Relaxed structures from a DFT study of Si on Ga's site at the As core of the 90° Shockley partial in GaAs (F-43m)

They can include metastable forms and reference structures, such as a clean host or a free molecule. Learned potentials proposed many of the starting structures, and made any amorphous part.

The defect in the dipole's cell (As288Ga287Si, charge -1), relaxed in r2SCAN:
576
Lattice="19.6274 -19.6999 0.0151 21.968 19.6999 -0.0305 0 0 16.0337" pbc="T T T"
Ga 22.715 -15.999 0.01
As 22.617 -13.542 0.008
Ga 17.973 -12.735 0.008
As 10.972 -10.291 0.014
As 17.956 -10.272 0.009
As 24.873 -10.238 0.004
Ga 20.279 -9.447 0.008
As 20.321 -6.987 0.01
As 27.193 -6.993 0.005
Ga 15.701 -6.155 0.002
Ga 22.639 -6.157 0.009
Ga 29.496 -6.216 0.019
Ga 8.601 -6.123 0.015
As 29.555 -3.774 0.034
As 36.223 -3.777 0.011
As 8.511 -3.665 0.017
As 15.834 -3.696 -0.001
As 22.76 -3.699 0.011
Ga 3.818 -2.868 0.011
Ga 18.194 -2.879 0.007
Ga 25.076 -2.863 0.01
As 18.531 -0.433 0.008
As 25.36 -0.41 0.001
Ga 35.72 0.291 0.019
Ga 1.117 0.41 0.013
Ga 20.851 0.415 -0.003
Ga 27.677 0.437 0.003
As 35.376 2.756 -0.008
As 21.128 2.865 0.005
As 28.071 2.868 0.023
As 14.355 2.998 -0.005
Ga 16.637 3.745 0.005
Ga 23.454 3.706 0.011
As 30.566 6.087 0.021
As 16.708 6.18 0.007
As 23.573 6.161 0.004
Ga 32.916 6.906 -0.005
Ga 19.001 6.986 0.001
Ga 25.899 6.983 0.011
As 12.131 9.416 -0.014
As 19.024 9.431 -0.001
As 25.943 9.441 -0.001
Ga 14.432 10.2 0.025
Ga 21.32 10.261 -0.007
Ga 28.271 10.258 0.007
As 21.285 12.713 -0.015
As 28.25 12.723 -0.009
Ga 16.679 13.483 -0.005
Ga 23.586 13.54 -0.017
As 23.483 15.994 -0.028
Ga 31.821 -2.935 0.096
As 3.458 -0.418 0.075
Ga 7.913 0.397 0.058
Ga 30.471 3.602 0.086
As 14.409 12.632 0.062
As 32.192 -0.518 0.151
Ga 13.89 0.614 0.276
Ga 11.645 0.607 1.309
Ga 12.182 -6.062 1.942
As 12.246 -3.577 1.854
Ga 39.253 0.402 1.936
As 10.964 2.929 1.899
Ga 8.701 7.02 1.948
As 16.954 -16.84 1.995
Ga 19.26 -16.001 2.006
As 19.155 -13.546 2.008
As 26.044 -13.502 1.99
Ga 14.455 -12.766 2.016
Ga 21.463 -12.724 2.009
As 14.461 -10.28 2.008
As 21.433 -10.267 2.01
As 28.309 -10.248 1.991
Ga 30.62 -9.491 2.002
Ga 9.817 -9.408 2.023
Ga 16.795 -9.446 2.016
Ga 23.735 -9.436 2.011
As 30.616 -7.064 2.007
As 16.84 -6.976 2.022
As 23.767 -6.984 2.012
As 9.833 -6.911 2.013
Ga 19.178 -6.161 2.018
Ga 26.072 -6.172 2.009
As 5.034 -3.671 2.022
As 19.307 -3.701 2.027
As 26.162 -3.719 2.011
Ga 21.643 -2.865 2.019
Ga 28.463 -2.919 2.019
Ga 35.133 -2.885 2.021
Ga 14.69 -2.818 1.984
As 28.726 -0.466 1.98
As 34.609 -0.522 1.994
As 21.926 -0.413 2.026
Ga 17.503 0.402 2.042
Ga 24.255 0.435 2.011
As 4.236 2.871 1.998
As 17.71 2.86 2.011
As 24.595 2.879 2.021
Ga 34.135 3.531 2.006
Ga 20.011 3.691 2.015
Ga 26.955 3.697 2.045
Ga 6.489 3.756 1.961
Ga 13.206 3.82 1.972
As 34.089 6.043 1.994
As 20.124 6.146 2.006
As 13.265 6.239 2.003
As 27.065 6.158 2.019
Ga 29.423 6.935 2.039
Ga 15.571 6.98 2.011
Ga 22.43 6.984 2.009
As 15.583 9.413 2.022
As 22.472 9.441 2
As 29.459 9.424 2.01
Ga 17.871 10.238 2.002
Ga 24.784 10.273 2.002
As 17.837 12.682 1.996
As 24.765 12.733 1.992
Ga 20.119 13.524 1.987
Ga 27.083 13.568 1.997
As 20.014 15.974 1.97
Ga 22.29 16.813 1.969
As 21.957 19.267 1.959
Ga 32.886 -6.216 2.068
As 32.872 -3.777 2.126
Ga 7.353 -2.794 2.062
As 15.211 -0.405 2.068
Ga 4.656 0.423 2.062
As 31.685 2.739 2.078
As 7.039 -0.339 2.203
Ga 31.059 0.324 2.175
As 11.757 -0.366 3.639
Ga 35.892 0.383 3.838
Ga 11.197 -2.757 3.914
Ga 9.853 3.806 3.927
As 9.843 6.239 3.944
As 20.427 -16.829 4.01
Ga 22.72 -15.999 4.018
As 15.679 -13.547 4.012
As 22.612 -13.547 4.014
Ga 17.997 -12.722 4.014
Ga 24.904 -12.721 4.009
As 10.98 -10.274 4.023
As 17.973 -10.263 4.015
As 24.866 -10.273 4.011
Ga 27.161 -9.471 4.001
Ga 13.304 -9.399 4.004
Ga 20.291 -9.443 4.015
As 20.332 -6.986 4.017
As 27.165 -7.038 4.011
As 13.327 -6.908 3.984
Ga 29.473 -6.315 4.008
Ga 22.645 -6.154 4.017
Ga 15.684 -6.118 4.025
Ga 8.679 -6.009 4.024
As 29.481 -3.903 3.997
As 36.257 -3.77 4
As 15.783 -3.651 4.038
As 22.767 -3.699 4.019
As 8.706 -3.5 4.029
Ga 3.792 -2.877 4.012
Ga 18.166 -2.857 4.032
Ga 25.082 -2.872 4.017
As 3.447 -0.422 4.009
As 25.35 -0.42 4.014
As 38.224 -0.434 3.966
Ga 1.123 0.416 3.981
Ga 27.659 0.397 3.963
As 28.137 2.828 4.034
As 35.435 2.826 3.989
As 14.277 2.868 3.962
As 21.137 2.867 4.023
As 7.57 3 3.991
Ga 16.573 3.676 4.007
Ga 23.463 3.708 4.025
Ga 37.744 3.694 3.972
As 16.677 6.129 4.011
As 23.585 6.168 4.014
Ga 32.936 6.929 4.001
Ga 12.134 7.026 4.005
Ga 18.976 6.955 4.006
Ga 25.913 7 4.017
As 19.012 9.406 4
As 12.129 9.453 4.01
As 25.966 9.466 4.006
Ga 14.435 10.222 4.017
Ga 21.307 10.249 4.001
Ga 28.301 10.3 4.005
As 14.418 12.655 4.029
As 21.278 12.703 3.99
As 28.31 12.784 3.995
Ga 16.696 13.49 4.002
Ga 23.576 13.535 3.99
As 23.466 15.988 3.977
Ga 18.876 16.81 3.979
As 18.511 -0.413 4.098
Ga 14.054 0.393 4.054
Ga 20.854 0.416 4.064
Ga 30.573 3.573 4.093
As 30.594 6.072 4.055
Ga 31.706 -3.026 4.155
Ga 8.074 0.612 4.287
As 31.218 -0.623 4.605
Ga 10.311 0.601 5.33
As 28.95 -0.596 5.783
As 34.89 -0.466 5.872
As 10.935 2.927 5.909
As 16.965 -16.827 6.016
Ga 19.271 -15.997 6.021
As 19.163 -13.54 6.022
As 26.04 -13.5 6.028
Ga 14.508 -12.711 6.015
Ga 21.47 -12.721 6.023
As 21.437 -10.264 6.022
As 28.31 -10.251 6.006
As 14.487 -10.241 6.006
Ga 30.612 -9.467 6.031
Ga 9.819 -9.4 6.026
Ga 16.819 -9.428 6.018
Ga 23.738 -9.436 6.015
As 16.861 -6.968 6.015
As 23.77 -6.985 6.021
As 30.613 -7.037 6.036
As 9.832 -6.908 6.027
Ga 19.196 -6.155 6.022
Ga 26.076 -6.185 6.018
Ga 12.179 -6.06 6.009
As 5.006 -3.698 6.011
As 19.33 -3.699 6.023
As 26.162 -3.738 6.022
As 12.233 -3.571 6.008
Ga 28.468 -2.993 5.984
Ga 21.669 -2.864 6.03
Ga 35.114 -2.933 5.982
Ga 7.313 -2.814 6.012
As 22.006 -0.418 6.048
Ga 24.336 0.434 6.045
Ga 39.342 0.426 5.958
As 4.225 2.877 6.013
As 17.683 2.858 6.02
As 24.618 2.883 6.026
Ga 13.224 3.718 5.975
Ga 19.996 3.685 6.017
Ga 26.978 3.695 6.011
Ga 34.252 3.674 6.013
Ga 6.491 3.758 6.02
As 20.115 6.142 6.012
As 34.156 6.141 6.004
As 13.25 6.169 5.995
As 27.074 6.159 6.018
Ga 8.705 7.009 5.967
Ga 15.549 6.961 6.009
Ga 22.423 6.98 6.011
Ga 29.422 6.962 6.029
As 15.573 9.402 6.014
As 22.466 9.436 6.005
As 29.458 9.443 6.013
Ga 17.87 10.215 6.002
Ga 24.779 10.266 6.004
As 17.851 12.656 5.988
As 24.754 12.722 5.995
Ga 20.128 13.521 5.995
Ga 27.07 13.549 5.992
As 20.035 15.974 5.981
Ga 22.31 16.821 5.988
As 22.042 19.283 5.987
Ga 32.915 -6.276 6.058
As 32.893 -3.846 6.101
Ga 14.645 -2.788 6.064
As 6.754 -0.402 6.091
Ga 4.471 0.414 6.051
Ga 17.318 0.413 6.09
As 31.921 2.802 6.106
As 14.926 -0.337 6.208
Ga 32.635 0.415 6.301
As 10.198 -0.39 7.639
Ga 10.819 -2.779 7.915
Ga 35.974 0.377 7.859
Ga 9.866 3.775 7.93
As 20.429 -16.826 8.033
Ga 22.719 -15.995 8.032
As 15.679 -13.538 8.026
As 22.622 -13.536 8.029
Ga 18 -12.714 8.029
Ga 24.904 -12.673 8.021
As 10.984 -10.258 8.034
As 17.974 -10.252 8.028
As 24.883 -10.228 8.022
Ga 13.317 -9.422 8.014
Ga 20.295 -9.433 8.028
Ga 27.187 -9.424 8.01
As 20.339 -6.974 8.031
As 27.216 -6.975 8.023
As 13.36 -6.948 7.993
Ga 29.521 -6.181 8.039
Ga 8.6 -6.121 8.033
Ga 15.71 -6.144 8.022
Ga 22.659 -6.146 8.03
As 36.265 -3.814 7.961
As 8.509 -3.663 8.034
As 15.84 -3.688 8.02
As 22.797 -3.686 8.034
As 29.586 -3.722 8.035
Ga 3.823 -2.868 8.033
Ga 18.201 -2.872 8.029
Ga 25.127 -2.852 8.031
As 18.542 -0.427 8.031
As 25.575 -0.414 7.984
As 38.27 -0.443 7.962
Ga 20.867 0.418 8.025
Ga 28.003 0.415 7.969
As 35.447 2.812 8.011
As 7.623 2.881 8.001
As 21.13 2.869 8.021
As 28.196 2.864 7.993
As 14.35 2.998 8.011
Ga 23.457 3.709 8.016
Ga 37.755 3.7 8.002
Ga 16.63 3.75 8.02
As 30.605 6.104 8.027
As 9.835 6.21 7.967
As 16.703 6.184 8.017
As 23.573 6.164 8.016
Ga 12.131 6.992 7.997
Ga 18.997 6.986 8.015
Ga 25.901 6.985 8.013
Ga 32.944 6.951 8.007
As 12.129 9.425 8.01
As 19.024 9.429 8.011
As 25.943 9.444 8.01
Ga 14.436 10.195 8.023
Ga 21.319 10.262 8.009
Ga 28.271 10.263 8.015
As 14.422 12.626 8.042
As 21.289 12.713 8.002
As 28.249 12.727 8.004
Ga 16.706 13.45 7.985
Ga 23.589 13.543 8.003
As 23.489 15.996 7.996
Ga 18.877 16.791 7.981
As 3.477 -0.415 8.105
Ga 1.144 0.419 8.056
Ga 7.906 0.398 8.076
Ga 30.602 3.616 8.056
Ga 31.911 -3.027 8.169
Ga 13.882 0.615 8.292
As 32.517 -0.637 8.583
Ga 11.638 0.607 9.326
As 34.766 -0.658 9.706
As 12.245 -3.575 9.872
As 10.962 2.929 9.915
As 16.969 -16.831 10.035
Ga 19.275 -15.992 10.039
As 19.163 -13.538 10.034
As 26.044 -13.499 10.01
Ga 14.469 -12.752 10.03
Ga 21.471 -12.714 10.032
As 14.468 -10.269 10.027
As 21.445 -10.257 10.03
As 28.307 -10.244 10.013
Ga 30.612 -9.482 10.028
Ga 9.819 -9.401 10.044
Ga 16.803 -9.439 10.034
Ga 23.749 -9.421 10.031
As 16.848 -6.969 10.04
As 23.792 -6.967 10.033
As 30.61 -7.049 10.04
As 9.833 -6.907 10.033
Ga 19.187 -6.154 10.036
Ga 12.182 -6.059 9.963
Ga 26.101 -6.147 10.03
As 5.034 -3.672 10.045
As 19.324 -3.693 10.043
As 26.224 -3.688 10.038
Ga 35.149 -3.074 9.976
Ga 21.666 -2.856 10.032
Ga 14.688 -2.816 10.002
As 22.001 -0.409 10.022
Ga 24.37 0.426 9.985
Ga 39.286 0.417 9.994
As 4.237 2.873 10.021
As 17.707 2.866 10.024
As 24.619 2.878 10.006
Ga 34.156 3.569 10.013
Ga 20.009 3.698 10.027
Ga 26.977 3.689 9.996
Ga 6.489 3.758 9.982
Ga 13.204 3.819 9.989
As 34.103 6.069 10.007
As 13.264 6.237 10.019
As 20.12 6.152 10.022
As 27.074 6.154 10.007
Ga 8.701 7.022 9.968
Ga 15.571 6.978 10.024
Ga 22.428 6.987 10.02
Ga 29.424 6.953 10.028
As 15.583 9.41 10.029
As 22.47 9.443 10.017
As 29.458 9.437 10.017
Ga 17.874 10.227 10.016
Ga 24.784 10.273 10.016
As 17.844 12.669 10.005
As 24.764 12.732 10.011
Ga 20.124 13.516 10.005
Ga 27.083 13.567 10.015
As 20.02 15.967 9.992
Ga 22.295 16.813 9.996
As 21.975 19.27 10.005
Ga 32.918 -6.337 10.088
Ga 28.54 -2.882 10.054
Ga 7.353 -2.795 10.083
As 15.207 -0.403 10.081
As 28.953 -0.436 10.078
Ga 4.66 0.425 10.094
Ga 17.497 0.408 10.054
As 31.712 2.82 10.125
As 32.909 -3.923 10.168
As 7.042 -0.34 10.226
Ga 31.288 0.41 10.384
As 11.755 -0.366 11.655
Ga 11.196 -2.757 11.933
As 38.094 -0.452 11.935
Ga 35.691 0.324 11.894
Ga 9.853 3.803 11.945
As 20.436 -16.827 12.039
Ga 22.728 -15.992 12.042
As 15.652 -13.576 12.033
As 22.62 -13.538 12.035
Ga 17.979 -12.737 12.036
Ga 24.912 -12.705 12.029
As 10.977 -10.285 12.043
As 17.965 -10.275 12.033
As 24.882 -10.252 12.031
Ga 13.299 -9.408 12.025
Ga 20.287 -9.446 12.034
Ga 27.179 -9.435 12.023
As 20.337 -6.987 12.034
As 27.203 -6.988 12.036
As 13.325 -6.915 12.003
Ga 29.51 -6.22 12.05
Ga 15.682 -6.121 12.042
Ga 22.653 -6.148 12.033
Ga 8.678 -6.01 12.043
As 36.258 -3.808 12.015
As 22.789 -3.691 12.033
As 8.707 -3.501 12.049
Ga 3.79 -2.879 12.036
Ga 18.166 -2.856 12.04
Ga 25.11 -2.857 12.034
As 3.444 -0.424 12.04
As 25.417 -0.406 12.027
Ga 1.121 0.415 12.024
Ga 20.867 0.416 12.045
Ga 27.736 0.454 11.994
As 35.378 2.776 12
As 14.278 2.867 11.977
As 21.143 2.868 12.025
As 28.088 2.885 12.032
As 7.571 2.997 12.01
Ga 16.574 3.68 12.022
Ga 23.471 3.705 12.018
Ga 37.717 3.662 12.003
As 16.676 6.134 12.029
As 9.842 6.235 11.961
As 23.587 6.165 12.019
Ga 32.924 6.915 12.021
Ga 12.133 7.018 12.021
Ga 18.975 6.959 12.026
Ga 25.916 6.992 12.016
As 12.129 9.444 12.025
As 19.008 9.411 12.024
As 25.966 9.46 12.015
Ga 14.444 10.182 12.044
Ga 21.306 10.247 12.02
Ga 28.299 10.298 12.019
As 21.274 12.701 12.014
As 28.31 12.782 12.012
Ga 16.702 13.455 12.016
Ga 23.574 13.531 12.011
As 23.463 15.984 12.003
Ga 18.863 16.8 11.99
As 29.568 -3.77 12.063
As 15.782 -3.653 12.051
As 18.519 -0.412 12.096
Ga 14.053 0.393 12.069
Ga 30.475 3.648 12.089
As 30.567 6.118 12.06
As 14.433 12.602 12.07
Ga 31.861 -3.033 12.194
Ga 8.078 0.61 12.309
As 32.287 -0.605 12.477
Ga 10.314 0.601 13.349
As 34.668 -0.593 13.893
As 10.938 2.926 13.926
As 16.944 -16.844 14.033
Ga 19.257 -16.007 14.038
As 19.152 -13.55 14.04
As 26.04 -13.502 14.045
Ga 14.439 -12.791 14.035
Ga 21.463 -12.723 14.039
As 14.452 -10.299 14.022
As 21.437 -10.264 14.038
As 28.305 -10.257 14.023
Ga 16.79 -9.463 14.034
Ga 30.605 -9.481 14.042
Ga 9.816 -9.409 14.045
Ga 23.741 -9.426 14.032
As 16.845 -6.994 14.03
As 23.78 -6.97 14.038
As 9.831 -6.914 14.045
Ga 19.181 -6.17 14.034
Ga 12.178 -6.064 14.026
Ga 26.089 -6.15 14.038
As 5.008 -3.703 14.029
As 19.317 -3.711 14.031
As 26.195 -3.689 14.046
As 12.234 -3.575 14.024
Ga 35.108 -3.005 14.011
Ga 21.655 -2.872 14.033
Ga 7.314 -2.816 14.031
As 21.976 -0.423 14.038
As 28.791 -0.417 14.031
Ga 24.29 0.439 14.023
Ga 39.22 0.398 13.967
As 4.231 2.875 14.032
As 17.688 2.858 14.032
As 24.591 2.885 14.035
Ga 34.106 3.475 14.035
Ga 13.228 3.715 13.991
Ga 20.005 3.682 14.027
Ga 26.937 3.715 14.043
Ga 6.494 3.757 14.038
As 34.066 6.004 14.019
As 20.118 6.141 14.028
As 13.253 6.164 14.01
As 27.057 6.172 14.035
Ga 8.704 7.004 13.982
Ga 15.553 6.956 14.035
Ga 22.428 6.973 14.025
As 22.468 9.431 14.022
As 29.451 9.448 14.033
Ga 17.866 10.224 14.03
Ga 24.781 10.256 14.02
As 17.836 12.669 14.03
As 24.755 12.714 14.012
Ga 20.116 13.523 14.015
Ga 27.07 13.543 14.01
As 20.012 15.977 14.003
Ga 22.29 16.821 14.005
As 21.962 19.278 13.993
As 30.605 -7.054 14.055
Ga 32.912 -6.335 14.094
Ga 28.514 -2.906 14.066
Ga 14.645 -2.789 14.078
As 6.758 -0.405 14.111
Ga 4.478 0.412 14.071
Ga 17.323 0.413 14.095
As 31.594 2.679 14.102
Ga 29.404 6.972 14.056
As 15.575 9.395 14.051
As 32.894 -3.929 14.168
As 14.93 -0.337 14.22
Si 31.07 0.284 14.269
As 10.204 -0.391 15.657
Ga 10.822 -2.78 15.931
Ga 9.869 3.773 15.946
As 20.426 -16.832 16.041
As 15.646 -13.573 16.04
Ga 24.898 -12.68 16.036
Ga 13.303 -9.444 16.028
Ga 27.175 -9.437 16.026
As 13.353 -6.965 16.007
As 38.113 -0.456 15.961
As 7.627 2.879 16.017
Ga 37.698 3.663 16.006
As 9.837 6.208 15.981
Ga 12.134 6.986 16.011
Ga 18.843 16.798 16.002
